Relaxed structures: P63/mmc Zr2N2S(0001) on P63mc ZnO(0001)B

3 cells of Zr2N2S(0001) on 4 of ZnO(0001)B, with [01-10] along [11-20]; the film is strained by +3.3% and +3.3% in the plane and −2.1% along its normal. The learned potential PET-MAD placed the film on the substrate, for up to three pairs of terminations. DFT then relaxed up to 6 Å on each side of the interface, with the rest of the substrate held and the rest of the film rigid, and the same atoms of each slab alone.

The interface (24 N, 36 O, 12 S, 36 Zn and 24 Zr atoms), relaxed in r2SCAN+rVV10:
132
Lattice="6.4641 0 0 3.232 5.5981 0 0 0 60.48" pbc="T T F"
O 6.467 0.006 6.527
Zn 1.461 0.849 7.554
Zn 5.008 0.848 7.552
Zn 3.236 3.92 7.551
O 3.234 1.876 7.986
Zn 6.466 3.741 8.19
O 6.464 1.903 8.446
O 8.056 4.659 8.449
O 4.874 4.66 8.451
Zn 3.234 1.869 10.065
Zn 6.466 1.839 10.396
Zn 4.822 4.685 10.4
Zn 8.108 4.684 10.398
O 1.668 0.968 10.931
O 4.8 0.967 10.93
O 3.234 3.676 10.931
O 6.465 3.735 10.967
Zn 1.616 0.933 12.911
Zn 4.848 0.933 12.911
Zn 3.232 3.732 12.911
Zn 6.464 3.732 12.911
O 3.232 1.866 13.536
O 6.464 1.866 13.536
O 4.848 4.665 13.536
O 8.08 4.665 13.536
Zn 3.232 1.866 15.512
Zn 6.464 1.866 15.512
Zn 4.848 4.665 15.512
Zn 8.08 4.665 15.512
O 1.616 0.933 16.137
O 4.848 0.933 16.137
O 3.232 3.732 16.137
O 6.464 3.732 16.137
Zn 1.616 0.933 18.113
Zn 4.848 0.933 18.113
Zn 3.232 3.732 18.113
Zn 6.464 3.732 18.113
O 3.232 1.866 18.738
O 6.464 1.866 18.738
O 4.848 4.665 18.738
O 8.08 4.665 18.738
Zn 3.232 1.866 20.713
Zn 6.464 1.866 20.713
Zn 4.848 4.665 20.713
Zn 8.08 4.665 20.713
O 1.616 0.933 21.339
O 4.848 0.933 21.339
O 3.232 3.732 21.339
O 6.464 3.732 21.339
Zn 1.616 0.933 23.314
Zn 4.848 0.933 23.314
Zn 3.232 3.732 23.314
Zn 6.464 3.732 23.314
O 3.232 1.866 23.94
O 6.464 1.866 23.94
O 4.848 4.665 23.94
O 8.08 4.665 23.94
Zn 6.33 1.703 25.89
Zn 3.16 2.054 25.891
Zn 5.043 4.619 25.892
Zn 8.075 4.66 25.92
O 1.615 0.925 26.323
O 4.627 0.92 26.578
O 6.577 3.54 26.581
O 3.326 3.919 26.577
Zn 1.62 0.922 28.246
Zn 4.25 0.985 28.52
Zn 6.705 3.168 28.521
Zn 3.568 4.22 28.524
O 6.228 1.06 28.807
O 2.685 2.444 28.806
O 5.607 4.819 28.809
N 3.898 0.839 30.523
N 6.981 2.929 30.523
N 3.631 4.558 30.541
Zr 2.661 2.764 30.95
Zr 5.912 4.669 30.948
Zr 5.939 0.895 30.951
S 1.604 0.909 32.764
S 4.835 2.771 32.817
S 8.063 4.638 32.876
Zr 5.896 0.9 34.688
Zr 2.679 2.784 34.688
Zr 5.919 4.628 34.688
N 3.743 0.91 35.094
N 6.987 2.757 35.094
N 3.765 4.644 35.093
N 5.908 0.905 36.81
N 2.676 2.771 36.81
N 5.908 4.637 36.81
Zr 3.755 0.904 37.218
Zr 6.987 2.77 37.218
Zr 3.755 4.636 37.218
S 1.599 0.903 39.089
S 4.831 2.769 39.089
S 8.063 4.635 39.089
Zr 3.753 0.904 40.959
Zr 6.985 2.77 40.959
Zr 3.753 4.636 40.959
N 5.907 0.904 41.367
N 2.675 2.77 41.367
N 5.907 4.636 41.367
N 3.753 0.903 43.093
N 6.985 2.769 43.093
N 3.753 4.635 43.093
Zr 5.907 0.904 43.501
Zr 2.675 2.77 43.501
Zr 5.907 4.636 43.501
S 1.6 0.904 45.372
S 4.832 2.77 45.372
S 8.064 4.636 45.372
Zr 5.909 0.904 47.242
Zr 2.677 2.77 47.242
Zr 5.909 4.636 47.242
N 3.755 0.904 47.65
N 6.987 2.77 47.65
N 3.755 4.636 47.65
N 5.908 0.905 49.376
N 2.676 2.771 49.376
N 5.908 4.637 49.376
Zr 3.752 0.904 49.772
Zr 6.984 2.77 49.772
Zr 3.752 4.636 49.772
S 1.596 0.902 51.643
S 4.828 2.768 51.643
S 8.06 4.634 51.643
Zr 3.752 0.903 53.489
Zr 6.984 2.769 53.489
Zr 3.752 4.635 53.489
N 5.904 0.905 53.971
N 2.672 2.771 53.971
N 5.904 4.638 53.971

The strained slab of P63/mmc Zr2N2S(0001) alone (24 N, 12 S and 24 Zr atoms), relaxed in r2SCAN+rVV10:
60
Lattice="6.4641 0 0 3.232 5.5981 0 0 0 38.4" pbc="T T F"
N 3.749 0.902 7.47
N 6.981 2.768 7.47
N 3.749 4.634 7.471
Zr 5.903 0.902 7.941
Zr 2.671 2.768 7.941
Zr 5.904 4.635 7.941
S 1.593 0.901 9.794
S 4.826 2.767 9.794
S 8.058 4.633 9.794
Zr 5.902 0.901 11.656
Zr 2.67 2.767 11.656
Zr 5.902 4.633 11.656
N 3.748 0.9 12.065
N 6.98 2.767 12.065
N 3.748 4.633 12.065
N 5.902 0.901 13.781
N 2.67 2.767 13.781
N 5.902 4.633 13.781
Zr 3.748 0.9 14.189
Zr 6.98 2.766 14.189
Zr 3.748 4.632 14.189
S 1.592 0.899 16.059
S 4.824 2.765 16.059
S 8.056 4.631 16.059
Zr 3.746 0.9 17.929
Zr 6.978 2.766 17.929
Zr 3.747 4.632 17.929
N 5.9 0.9 18.337
N 2.668 2.766 18.337
N 5.9 4.632 18.337
N 3.747 0.899 20.064
N 6.979 2.765 20.064
N 3.747 4.631 20.064
Zr 5.901 0.9 20.471
Zr 2.669 2.767 20.471
Zr 5.901 4.633 20.471
S 1.593 0.9 22.343
S 4.825 2.766 22.343
S 8.058 4.632 22.343
Zr 5.903 0.9 24.213
Zr 2.671 2.766 24.213
Zr 5.903 4.633 24.213
N 3.748 0.9 24.621
N 6.981 2.767 24.621
N 3.748 4.633 24.621
N 5.902 0.901 26.347
N 2.67 2.767 26.347
N 5.902 4.633 26.347
Zr 3.746 0.901 26.742
Zr 6.978 2.767 26.742
Zr 3.746 4.633 26.742
S 1.59 0.898 28.613
S 4.822 2.764 28.613
S 8.054 4.63 28.613
Zr 3.745 0.899 30.46
Zr 6.977 2.765 30.46
Zr 3.745 4.631 30.46
N 5.898 0.902 30.942
N 2.666 2.768 30.942
N 5.898 4.634 30.942

The interface (24 N, 36 O, 12 S, 36 Zn and 24 Zr atoms), relaxed in r2SCAN+rVV10:
132
Lattice="6.4641 0 0 3.232 5.5981 0 0 0 60.48" pbc="T T F"
Zn 3.262 1.895 6.532
Zn 6.437 1.898 6.537
Zn 4.85 4.635 6.536
O 1.617 0.942 6.791
O 4.85 0.963 6.804
O 3.241 3.739 6.804
O 6.46 3.741 6.808
Zn 4.848 0.887 8.739
Zn 3.189 3.76 8.742
Zn 6.507 3.761 8.745
Zn 1.617 0.937 8.876
O 3.239 1.874 9.418
O 6.459 1.873 9.418
O 4.848 4.663 9.419
O 8.081 4.67 9.457
Zn 3.232 1.866 11.393
Zn 6.464 1.866 11.393
Zn 4.848 4.665 11.393
Zn 8.08 4.665 11.393
O 1.616 0.933 12.019
O 4.848 0.933 12.019
O 3.232 3.732 12.019
O 6.464 3.732 12.019
Zn 1.616 0.933 13.994
Zn 4.848 0.933 13.994
Zn 3.232 3.732 13.994
Zn 6.464 3.732 13.994
O 3.232 1.866 14.62
O 6.464 1.866 14.62
O 4.848 4.665 14.62
O 8.08 4.665 14.62
Zn 3.232 1.866 16.595
Zn 6.464 1.866 16.595
Zn 4.848 4.665 16.595
Zn 8.08 4.665 16.595
O 1.616 0.933 17.22
O 4.848 0.933 17.22
O 3.232 3.732 17.22
O 6.464 3.732 17.22
Zn 1.616 0.933 19.196
Zn 4.848 0.933 19.196
Zn 3.232 3.732 19.196
Zn 6.464 3.732 19.196
O 3.232 1.866 19.821
O 6.464 1.866 19.821
O 4.848 4.665 19.821
O 8.08 4.665 19.821
Zn 3.232 1.866 21.797
Zn 6.464 1.866 21.797
Zn 4.848 4.665 21.797
Zn 8.08 4.665 21.797
O 1.616 0.933 22.422
O 4.848 0.933 22.422
O 3.232 3.732 22.422
O 6.464 3.732 22.422
Zn 1.672 0.951 24.401
Zn 4.816 0.969 24.403
Zn 3.224 3.696 24.401
Zn 6.466 3.738 24.365
O 6.482 1.861 24.938
O 4.839 4.666 24.955
O 8.082 4.682 24.953
O 3.238 1.877 25.199
Zn 6.526 1.969 26.874
Zn 4.917 4.59 26.898
Zn 7.974 4.662 26.897
Zn 3.249 1.89 27.283
O 6.466 3.73 27.524
O 1.572 0.859 27.684
O 4.971 0.93 27.659
O 3.191 3.861 27.701
Zn 6.472 0.038 28.635
N 0.06 0.098 30.545
N 3.307 1.961 30.479
N 6.536 3.837 30.512
Zr 2.299 0.105 30.919
Zr 5.413 2.026 30.931
Zr 2.19 3.765 30.929
S 4.369 0.107 32.777
S 1.157 1.974 32.774
S 4.383 3.826 32.774
Zr 2.229 0.107 34.649
Zr 5.458 1.974 34.65
Zr 2.227 3.836 34.65
N 0.073 0.106 35.044
N 3.304 1.973 35.053
N 6.537 3.838 35.051
N 2.227 0.107 36.769
N 5.459 1.973 36.769
N 2.227 3.839 36.769
Zr 0.074 0.106 37.177
Zr 3.306 1.972 37.177
Zr 6.538 3.838 37.177
S 4.381 0.105 39.048
S 1.149 1.971 39.048
S 4.381 3.837 39.048
Zr 0.072 0.106 40.918
Zr 3.304 1.972 40.918
Zr 6.536 3.838 40.918
N 2.226 0.106 41.325
N 5.458 1.972 41.325
N 2.226 3.838 41.325
N 0.072 0.105 43.052
N 3.304 1.971 43.052
N 6.536 3.837 43.052
Zr 2.226 0.106 43.459
Zr 5.458 1.973 43.459
Zr 2.226 3.839 43.459
S 4.383 0.106 45.331
S 1.151 1.972 45.331
S 4.383 3.838 45.331
Zr 2.228 0.106 47.201
Zr 5.46 1.972 47.201
Zr 2.228 3.838 47.201
N 0.074 0.106 47.609
N 3.306 1.972 47.609
N 6.538 3.839 47.609
N 2.227 0.107 49.335
N 5.459 1.973 49.335
N 2.227 3.839 49.335
Zr 0.071 0.107 49.731
Zr 3.303 1.973 49.731
Zr 6.535 3.839 49.731
S 4.379 0.104 51.602
S 1.147 1.97 51.602
S 4.379 3.836 51.602
Zr 0.07 0.105 53.448
Zr 3.302 1.971 53.448
Zr 6.534 3.837 53.448
N 2.223 0.108 53.93
N 5.455 1.974 53.93
N 2.223 3.84 53.93
